Relaxed structures: Mn6CN2

In Mn6CN2, one N atom in 6 was replaced by P, S or Cl. All runs used one cell of 27 atoms, in which the atoms and the lattice relaxed.

Mn6CN2 (P-31m), spin-polarized, relaxed in r2SCAN+rVV10:
{"group": "P-31m", "cell": {"a": 4.864, "c": 4.374}, "sites": [["C", "1a", 0, 0, 0], ["Mn", "6k", 0, 0.3386, 0.2455], ["N", "2d", "1/3", "2/3", 0.5]]}

P substituting for N in Mn6CN2 (P-31m), 1 in 6, spin-polarized, relaxed in r2SCAN:
{"group": "R32", "cell": {"a": 8.647, "c": 13.258}, "sites": [["C", "9d", 0, 0.6648, 0], ["Mn", "18f", 0.0871, 0.5306, 0.2575], ["Mn", "18f", 0.1044, 0.889, 0.916], ["Mn", "18f", 0.108, 0.2207, 0.2527], ["N", "6c", 0, 0, 0.1723], ["N", "9e", 0, 0.3423, 0.5], ["P", "3b", 0, 0, 0.5]]}

P substituting for N in Mn6CN2 (P-31m), 1 in 6, spin-polarized, relaxed in PBEsol:
{"group": "R32", "cell": {"a": 8.334, "c": 13.1}, "sites": [["C", "9d", 0, 0.6679, 0], ["Mn", "18f", 0.0891, 0.5259, 0.26], ["Mn", "18f", 0.1053, 0.8884, 0.9146], ["Mn", "18f", 0.1078, 0.2196, 0.2522], ["N", "6c", 0, 0, 0.1695], ["N", "9e", 0, 0.3435, 0.5], ["P", "3b", 0, 0, 0.5]]}

P substituting for N in Mn6CN2 (P-31m), 1 in 6, spin-polarized, relaxed in r2SCAN+rVV10:
{"group": "R32", "cell": {"a": 8.615, "c": 13.215}, "sites": [["C", "9d", 0, 0.6647, 0], ["Mn", "18f", 0.0875, 0.5304, 0.2578], ["Mn", "18f", 0.1046, 0.8888, 0.916], ["Mn", "18f", 0.1079, 0.2205, 0.2526], ["N", "6c", 0, 0, 0.1718], ["N", "9e", 0, 0.3422, 0.5], ["P", "3b", 0, 0, 0.5]]}

S substituting for N in Mn6CN2 (P-31m), 1 in 6, spin-polarized, relaxed in r2SCAN:
{"group": "R32", "cell": {"a": 8.626, "c": 13.266}, "sites": [["C", "9d", 0, 0.6645, 0], ["Mn", "18f", 0.0899, 0.5323, 0.2591], ["Mn", "18f", 0.1059, 0.8895, 0.9162], ["Mn", "18f", 0.1077, 0.2198, 0.2523], ["N", "6c", 0, 0, 0.1712], ["N", "9e", 0, 0.3403, 0.5], ["S", "3b", 0, 0, 0.5]]}

S substituting for N in Mn6CN2 (P-31m), 1 in 6, spin-polarized, relaxed in PBEsol:
{"group": "R32", "cell": {"a": 8.325, "c": 13.079}, "sites": [["C", "9d", 0, 0.668, 0], ["Mn", "18f", 0.092, 0.5305, 0.2586], ["Mn", "18f", 0.107, 0.89, 0.9154], ["Mn", "18f", 0.1076, 0.2195, 0.2521], ["N", "6c", 0, 0, 0.1691], ["N", "9e", 0, 0.3426, 0.5], ["S", "3b", 0, 0, 0.5]]}

S substituting for N in Mn6CN2 (P-31m), 1 in 6, spin-polarized, relaxed in r2SCAN+rVV10:
{"group": "R32", "cell": {"a": 8.595, "c": 13.224}, "sites": [["C", "9d", 0, 0.6647, 0], ["Mn", "18f", 0.0904, 0.5324, 0.2591], ["Mn", "18f", 0.1063, 0.8896, 0.9163], ["Mn", "18f", 0.1078, 0.2198, 0.2521], ["N", "6c", 0, 0, 0.1708], ["N", "9e", 0, 0.3403, 0.5], ["S", "3b", 0, 0, 0.5]]}

Cl substituting for N in Mn6CN2 (P-31m), 1 in 6, spin-polarized, relaxed in r2SCAN:
{"group": "R32", "cell": {"a": 8.695, "c": 13.661}, "sites": [["C", "9e", 0, 0.6653, 0.5], ["Cl", "3a", 0, 0, 0], ["Mn", "18f", 0.0793, 0.5237, 0.7665], ["Mn", "18f", 0.1026, 0.889, 0.4142], ["Mn", "18f", 0.1101, 0.8879, 0.7498], ["N", "6c", 0, 0, 0.3304], ["N", "9d", 0, 0.3377, 0]]}

Cl substituting for N in Mn6CN2 (P-31m), 1 in 6, spin-polarized, relaxed in PBEsol:
{"group": "R32", "cell": {"a": 8.34, "c": 13.077}, "sites": [["C", "9d", 0, 0.6683, 0], ["Cl", "3b", 0, 0, 0.5], ["Mn", "18f", 0.0887, 0.5293, 0.2596], ["Mn", "18f", 0.1074, 0.8909, 0.9153], ["Mn", "18f", 0.1077, 0.2195, 0.2521], ["N", "6c", 0, 0, 0.1696], ["N", "9e", 0, 0.3423, 0.5]]}

Cl substituting for N in Mn6CN2 (P-31m), 1 in 6, spin-polarized, relaxed in r2SCAN+rVV10:
{"group": "R32", "cell": {"a": 8.652, "c": 13.579}, "sites": [["C", "9d", 0, 0.6651, 0], ["Cl", "3b", 0, 0, 0.5], ["Mn", "18f", 0.0807, 0.5239, 0.2663], ["Mn", "18f", 0.103, 0.889, 0.9144], ["Mn", "18f", 0.1101, 0.8886, 0.2502], ["N", "6c", 0, 0, 0.1699], ["N", "9e", 0, 0.3378, 0.5]]}
